Relaxed structures from a DFT study of the reaction O-H* + O-AlMeCl* → (O)2AlCl* + CH4 (later ligand exchange; following O-H* + AlMe2Cl → O-AlMeCl* + CH4; the grafted Al is bonded to one O and two OH of the surface) on hydroxylated α-Al2O3(0001), with 15.3 bridging OH per nm²

They can include metastable forms and reference structures, such as a clean host or a free molecule. Learned potentials proposed many of the starting structures, and made any amorphous part.

A slab (Al50CClH23O84), relaxed in r2SCAN+rVV10 with the first 35 atoms held:
159
Lattice="12.5758 0 0 -6.2879 10.891 0 0 0 22.5" pbc="T T F"
Al 0.001 0 6
Al 8.085 1.556 6
Al 3.594 3.112 6
Al -0.897 4.668 6
Al 7.187 6.224 6
Al 2.696 7.78 6
Al -1.796 9.335 6
O 11.002 0.59 6.137
O 1.299 1.069 6.137
O 3.871 1.453 6.137
O 6.511 2.146 6.137
O 9.383 2.625 6.137
O -0.621 3.009 6.137
O 2.019 3.702 6.137
O 4.892 4.181 6.137
O 7.464 4.565 6.137
O -2.472 5.258 6.137
O 0.401 5.737 6.137
O 2.972 6.121 6.137
O 5.612 6.814 6.137
O -4.091 7.293 6.137
O -1.519 7.677 6.137
O 1.121 8.369 6.137
O 3.994 8.848 6.137
O 6.565 9.233 6.137
O -3.37 9.925 6.137
O -0.498 10.404 6.137
O 2.074 10.788 6.137
Al 5.39 1.038 7.002
Al 0.899 2.594 7.002
Al 8.984 4.149 7.002
Al 4.492 5.705 7.002
Al 0.001 7.261 7.002
Al -4.49 8.817 7.002
Al 3.594 10.373 7.002
Al 2.696 0.52 7.28
Al 10.781 2.076 7.282
Al 6.288 3.63 7.28
Al 1.796 5.185 7.282
Al -2.693 6.742 7.283
Al 5.39 8.301 7.279
Al 0.897 9.854 7.279
O 4.276 0.061 8.277
O 6.79 0.554 8.27
O 9.599 0.933 8.279
O -0.217 1.624 8.28
O 2.296 2.117 8.275
O 5.106 2.488 8.274
O 7.866 3.182 8.287
O 10.38 3.672 8.279
O 0.614 4.046 8.28
O 3.377 4.735 8.28
O 5.892 5.232 8.28
O 8.694 5.598 8.287
O -1.114 6.287 8.283
O 1.399 6.78 8.276
O 4.21 7.158 8.281
O 6.966 7.846 8.285
O -3.094 8.336 8.279
O -0.283 8.709 8.276
O 2.483 9.402 8.279
O 4.994 9.896 8.28
O -4.773 10.269 8.276
Al 0.006 0.007 9.15
Al 8.085 1.548 9.147
Al 2.692 7.779 9.138
Al 3.592 3.107 9.154
Al -0.896 4.665 9.159
Al 7.184 6.227 9.151
Al -1.791 9.329 9.153
Al 5.377 1.026 9.604
Al 0.899 2.603 9.618
Al 8.978 4.151 9.616
Al 4.478 5.707 9.608
Al -0.001 7.254 9.617
Al -4.484 8.823 9.608
Al 3.594 10.378 9.613
O 3.863 1.677 10.447
O 6.702 2.014 10.437
O 4.715 4.084 10.447
O 8.366 0.119 10.466
O 11.186 0.481 10.472
O 1.113 0.97 10.467
O 9.194 2.522 10.467
O -0.625 3.235 10.466
O 2.209 3.597 10.469
O 7.434 4.795 10.493
O -2.295 5.148 10.471
O 0.22 5.629 10.476
O 2.97 6.353 10.467
O 5.782 6.698 10.494
O 8.293 7.184 10.464
O -1.521 7.898 10.463
O 1.308 8.266 10.453
O 3.818 8.743 10.471
O 6.571 9.466 10.453
O -3.184 9.814 10.465
O -0.68 10.295 10.461
Al 6.272 3.575 11.317
Al 2.704 0.526 11.396
Al 10.781 2.082 11.396
Al 1.819 5.175 11.436
Al -2.692 6.742 11.395
Al 5.416 8.321 11.353
Al 0.903 9.855 11.393
Al -0.019 0.035 11.724
Al 8.064 1.584 11.725
Al 3.566 3.15 11.737
Al -0.914 4.694 11.732
Al 7.169 6.262 11.73
Al 2.663 7.792 11.687
Al -1.815 9.358 11.723
O 5.136 2.673 12.498
O 6.94 0.45 12.596
O 9.598 1.112 12.574
O -0.429 1.546 12.63
O 2.454 1.997 12.609
O 7.635 3.142 12.581
O -2.057 3.566 12.601
H 8.403 3.74 12.601
O 0.616 4.213 12.581
O 3.201 4.669 12.612
O 8.688 5.768 12.575
O -1.33 6.213 12.628
O 1.54 6.686 12.592
O 4.234 7.309 12.617
O 6.771 7.793 12.605
O -2.95 8.227 12.599
H 7.524 8.408 12.636
O -0.272 8.884 12.567
O 2.292 9.304 12.619
O 5.145 9.768 12.609
H 3.022 9.946 12.643
O -4.772 10.438 12.569
O -2.216 10.878 12.618
H 4.817 0.611 12.65
H 0.322 2.164 12.663
H -0.581 6.833 12.65
O 5.998 5.225 12.791
H 5.281 2.845 13.447
H 4.232 7.87 13.402
H 5.577 9.5 13.425
H 7.262 0.215 13.468
H 9.772 1.335 13.488
H 2.821 1.77 13.468
H -1.71 3.306 13.457
H 0.815 4.4 13.498
H 6.492 4.719 13.46
H 8.858 5.988 13.491
H 1.802 6.525 13.503
H -2.598 7.962 13.451
H -0.109 9.122 13.479
H -4.596 10.698 13.473
Al 4.307 5.533 13.647
H 2.993 7.489 15.002
Cl 5.062 3.898 15.198
C 3.596 6.59 15.191
H 3.008 5.938 15.844
H 4.435 6.915 15.818

A slab (Al50ClH19O84), relaxed in r2SCAN+rVV10 with the first 35 atoms held:
154
Lattice="12.5758 0 0 -6.2879 10.891 0 0 0 22.5" pbc="T T F"
Al 0.001 0 6
Al 8.085 1.556 6
Al 3.594 3.112 6
Al -0.897 4.668 6
Al 7.187 6.224 6
Al 2.696 7.78 6
Al -1.796 9.335 6
O 11.002 0.59 6.137
O 1.299 1.069 6.137
O 3.871 1.453 6.137
O 6.511 2.146 6.137
O 9.383 2.625 6.137
O -0.621 3.009 6.137
O 2.019 3.702 6.137
O 4.892 4.181 6.137
O 7.464 4.565 6.137
O -2.472 5.258 6.137
O 0.401 5.737 6.137
O 2.972 6.121 6.137
O 5.612 6.814 6.137
O -4.091 7.293 6.137
O -1.519 7.677 6.137
O 1.121 8.369 6.137
O 3.994 8.848 6.137
O 6.565 9.233 6.137
O -3.37 9.925 6.137
O -0.498 10.404 6.137
O 2.074 10.788 6.137
Al 5.39 1.038 7.002
Al 0.899 2.594 7.002
Al 8.984 4.149 7.002
Al 4.492 5.705 7.002
Al 0.001 7.261 7.002
Al -4.49 8.817 7.002
Al 3.594 10.373 7.002
Al 2.694 0.519 7.281
Al 10.782 2.074 7.282
Al 6.288 3.63 7.278
Al 1.797 5.188 7.282
Al -2.692 6.744 7.281
Al 5.388 8.301 7.282
Al 0.899 9.853 7.28
O 4.274 0.065 8.281
O 6.788 0.558 8.274
O 9.599 0.935 8.278
O -0.215 1.621 8.282
O 2.298 2.113 8.278
O 5.106 2.49 8.28
O 7.867 3.18 8.287
O 10.382 3.672 8.28
O 0.617 4.044 8.279
O 3.381 4.731 8.279
O 5.893 5.227 8.278
O 8.697 5.598 8.282
O -1.115 6.288 8.281
O 1.398 6.784 8.274
O 4.21 7.156 8.281
O 6.967 7.846 8.282
O -3.094 8.339 8.276
O -0.285 8.713 8.276
O 2.48 9.403 8.278
O 4.993 9.896 8.278
O -4.777 10.268 8.282
Al 8.09 1.548 9.146
Al 7.184 6.227 9.136
Al -1.795 9.33 9.149
Al 12.574 0 9.162
Al 3.591 3.108 9.154
Al -0.891 4.667 9.154
Al 2.692 7.782 9.158
Al 5.379 1.029 9.604
Al 0.898 2.592 9.616
Al 8.989 4.15 9.609
Al 4.479 5.716 9.603
Al 0.007 7.26 9.614
Al -4.5 8.83 9.615
Al 3.595 10.372 9.616
O 2.955 6.343 10.444
O 8.362 0.128 10.463
O 11.186 0.482 10.47
O 1.114 0.964 10.473
O 3.872 1.683 10.466
O 6.699 2.022 10.451
O 9.194 2.525 10.471
O -0.622 3.233 10.465
O 2.211 3.591 10.465
O 4.722 4.086 10.463
O 7.457 4.796 10.482
O -2.288 5.146 10.468
O 0.216 5.627 10.466
O 5.798 6.69 10.487
O 8.314 7.189 10.452
O -1.515 7.902 10.46
O 1.307 8.265 10.46
O 3.805 8.746 10.462
O 6.557 9.454 10.473
O -3.185 9.815 10.468
O -0.683 10.301 10.464
Al 6.295 3.595 11.311
Al 2.698 0.523 11.395
Al 10.786 2.074 11.393
Al 1.811 5.186 11.404
Al -2.672 6.743 11.382
Al 5.363 8.296 11.435
Al 0.904 9.853 11.383
Al 12.553 0.009 11.741
Al 8.068 1.58 11.724
Al 3.559 3.151 11.738
Al -0.91 4.687 11.727
Al 7.213 6.292 11.687
Al 2.698 7.81 11.737
Al -1.817 9.357 11.719
O 5.135 2.717 12.542
O 6.93 0.466 12.612
H 4.845 0.579 12.634
O 9.598 1.121 12.576
O -0.424 1.541 12.631
O 2.455 2.001 12.617
O 7.641 3.141 12.601
O -2.048 3.564 12.605
H 8.418 3.729 12.614
O 0.628 4.212 12.567
O 3.202 4.685 12.591
O 8.703 5.767 12.57
O -1.315 6.213 12.622
O 1.526 6.689 12.58
H -0.562 6.829 12.631
O 4.211 7.345 12.594
O 6.781 7.772 12.614
O -2.938 8.219 12.602
O -0.278 8.891 12.569
O 2.261 9.336 12.617
O 5.115 9.786 12.597
O -4.761 10.434 12.571
O -2.213 10.879 12.626
H 0.329 2.154 12.652
O 6.043 5.187 12.713
H 7.507 8.417 12.659
H 3.03 9.93 12.657
Al 4.377 5.768 13.243
H 7.326 0.166 13.434
H -1.682 3.291 13.449
H 6.547 4.776 13.43
H -2.551 7.95 13.439
H 9.784 1.333 13.489
H 2.818 1.728 13.463
H 5.379 2.737 13.466
H 0.839 4.385 13.483
H 8.868 6.063 13.465
H 1.692 6.531 13.511
H -0.115 9.15 13.476
H 5.327 9.451 13.472
H -4.603 10.658 13.488
Cl 4.452 5.579 15.379
